Relaxed point defects in LaAlCaSi (Amm2)

Each is one defect in a periodic cell, named by the atoms that it adds and removes. Nearby atoms may have rearranged, and its site needn't be the most stable one. Unless it was free, the lattice is the bulk crystal's, which may come from another functional.

One Ca vacancy (Al12Ca11La12Si12), relaxed in r2SCAN:
47
Lattice="0 0 11.3463 -8.2406 -6.9038 5.6731 16.4811 0 -22.6925" pbc="T T T"
Al 16.427 0 -17.847
Si 10.301 -4.533 -16.185
Si 14.429 0 -16.22
La 12.369 -2.293 -15.405
Ca 10.301 -4.585 -12.936
Ca 10.301 0 -12.877
Ca 14.391 0 -12.897
Al 8.24 -2.318 -12.048
Al 12.361 -2.318 -12.048
Si 10.301 -2.326 -10.518
La 8.289 -4.673 -9.74
La 8.223 0 -9.737
La 12.379 0 -9.737
Ca 6.206 -2.328 -7.259
Ca 10.301 -2.285 -7.221
Al 4.121 -4.586 -6.375
Al 8.262 -4.621 -6.397
Al 8.241 0 -6.394
Al 12.361 0 -6.394
Si 6.179 -4.586 -4.851
Si 6.172 0 -4.874
Si 10.301 0 -4.851
Si 2.06 -4.578 -4.845
La 8.232 -2.293 -4.059
La 4.072 -2.231 -4.067
Ca 6.155 -4.576 -1.585
Ca 6.211 0 -1.551
Ca 2.06 -4.619 -1.548
Al 0.021 -2.283 -0.724
Al 4.099 -2.283 -0.724
Si 2.06 -2.37 0.835
Si 6.182 -2.318 0.822
La 0.04 0 1.537
La 4.081 0 1.537
La -0.008 -4.611 1.614
La 4.128 -4.611 1.614
Ca -2.086 -2.328 4.088
Ca 2.06 -2.319 4.084
Al 4.175 0 4.845
Al -4.142 -4.621 4.949
Al -0.001 -4.586 4.971
Si 2.06 0 6.27
Si -2.058 -4.586 6.495
La 0.048 -2.231 7.279
Ca -2.035 -4.576 9.761
Si -2.062 -2.318 12.169
La -4.168 -4.673 12.953

One La vacancy (Al12Ca12La11Si12), relaxed in r2SCAN:
47
Lattice="0 0 11.3463 -8.2406 -6.9038 5.6731 16.4811 0 -22.6925" pbc="T T T"
Si 10.352 -4.49 -16.235
Si 14.408 -0.013 -16.13
La 12.359 -2.305 -15.402
Ca 10.237 -4.663 -12.947
Ca 10.299 -0.012 -12.88
Ca 14.427 -0.013 -12.843
Al 8.241 -2.324 -12.051
Al 12.331 -2.33 -12.079
Si 10.303 -2.303 -10.516
La 8.241 -4.614 -9.693
La 8.241 -0.012 -9.727
La 12.437 -0.012 -9.747
Ca 6.163 -2.309 -7.234
Ca 10.318 -2.309 -7.234
Al 4.092 -4.598 -6.406
Al 8.241 -0.012 -6.41
Al 12.388 -0.012 -6.387
Al 8.241 -4.675 -6.288
Si 6.13 -4.49 -4.889
Si 6.176 -0.012 -4.879
Si 10.305 -0.012 -4.879
Si 2.064 -4.625 -4.843
La 4.122 -2.305 -4.056
La 8.241 -2.305 -4.071
Ca 6.244 -4.663 -1.601
Ca 2.077 -4.618 -1.561
Ca 2.055 -0.013 -1.497
Ca 6.182 -0.012 -1.533
Al 4.15 -2.33 -0.733
Al 0 -2.253 -0.615
Si 2.111 -2.439 0.784
Si 6.178 -2.303 0.83
La 0 -4.624 1.602
La 4.119 -4.623 1.617
La 4.044 -0.012 1.599
Ca -1.997 -2.267 4.072
Ca 1.997 -2.267 4.072
Al -4.092 -4.598 4.94
Al 0 -4.604 4.969
Al 4.093 -0.012 4.96
Al 0 -0.013 5.093
Si -2.064 -4.625 6.503
Si 2.073 -0.013 6.562
La 0 -2.315 7.326
Ca -2.077 -4.618 9.785
Si -2.111 -2.439 12.13
La -4.119 -4.623 12.964

One Al vacancy (Al11Ca12La12Si12), relaxed in r2SCAN:
47
Lattice="0 0 11.3463 -8.2406 -6.9038 5.6731 16.4811 0 -22.6925" pbc="T T T"
Si 10.301 -4.628 -16.197
Si 14.345 0 -16.249
La 12.354 -2.286 -15.403
Ca 10.353 -4.648 -12.882
Ca 10.275 0 -12.893
Ca 14.39 0 -12.906
Al 8.241 -2.387 -12.078
Al 12.351 -2.306 -12.058
Si 10.294 -2.335 -10.522
La 8.241 -4.729 -9.822
La 8.241 0 -9.776
La 12.324 0 -9.747
Ca 6.207 -2.327 -7.243
Ca 10.274 -2.327 -7.243
Al 4.111 -4.598 -6.385
Al 8.241 -4.64 -6.411
Al 8.241 0 -6.408
Al 12.294 0 -6.399
Si 6.18 -4.628 -4.851
Si 6.213 0 -4.86
Si 10.268 0 -4.86
Si 2.054 -4.568 -4.849
La 4.127 -2.286 -4.057
La 8.241 -2.33 -4.067
Ca 2.034 -4.576 -1.57
Ca 2.091 0 -1.56
Ca 6.128 -4.648 -1.535
Ca 6.206 0 -1.547
Al 0 -2.264 -0.737
Al 4.13 -2.306 -0.712
Si 2.06 -2.276 0.822
Si 6.187 -2.335 0.824
La 0 -4.574 1.606
La 4.113 -4.618 1.617
La 0 0 1.553
La 4.157 0 1.599
Ca -2.113 -2.256 4.138
Ca 2.113 -2.256 4.138
Al 0 -4.517 4.942
Al 4.187 0 4.947
Al -4.111 -4.598 4.962
Si 2.136 0 6.444
Si -2.054 -4.568 6.497
La 0 -2.175 7.197
Ca -2.034 -4.576 9.777
Si -2.06 -2.276 12.169
La -4.113 -4.618 12.963

One Si vacancy (Al12Ca12La12Si11), relaxed in r2SCAN:
47
Lattice="0 0 11.3463 -8.2406 -6.9038 5.6731 16.4811 0 -22.6925" pbc="T T T"
La 16.461 0 -21.064
Al 16.453 0 -17.737
Si 10.301 -4.609 -16.189
Si 14.422 0 -16.189
La 12.354 -2.295 -15.42
Ca 10.301 -4.598 -12.944
Ca 10.301 0 -12.908
Ca 14.43 0 -12.905
Al 8.244 -2.292 -12.084
Al 12.357 -2.292 -12.084
Si 10.301 -2.326 -10.532
La 8.193 -4.558 -9.743
La 8.235 0 -9.732
La 12.367 0 -9.732
Ca 6.179 -2.303 -7.234
Ca 10.301 -2.31 -7.239
Al 4.116 -4.612 -6.411
Al 8.25 -4.604 -6.404
Al 8.233 0 -6.395
Al 12.368 0 -6.395
Si 2.06 -4.578 -4.859
Si 6.18 -4.6 -4.863
Si 10.301 0 -4.857
Si 6.179 0 -4.842
La 4.168 -2.346 -4.069
La 8.248 -2.295 -4.074
Ca 2.06 -4.594 -1.565
Ca 6.182 -4.6 -1.561
Ca 6.172 0 -1.559
Ca 2.06 0 -1.454
Al 0.01 -2.3 -0.731
Al 4.111 -2.3 -0.731
Si 2.06 -2.294 0.831
Si 6.181 -2.303 0.81
La 0.007 -4.609 1.599
La 4.113 -4.609 1.599
La 4.14 0 1.629
Ca -2.059 -2.303 4.112
Ca 2.06 -2.306 4.075
Al -4.13 -4.604 4.942
Al 0.004 -4.612 4.935
Al 4.148 0 4.955
Si -2.06 -4.6 6.483
La -0.048 -2.346 7.277
Ca -2.062 -4.6 9.785
Si -2.06 -2.303 12.157
La -4.072 -4.558 12.95
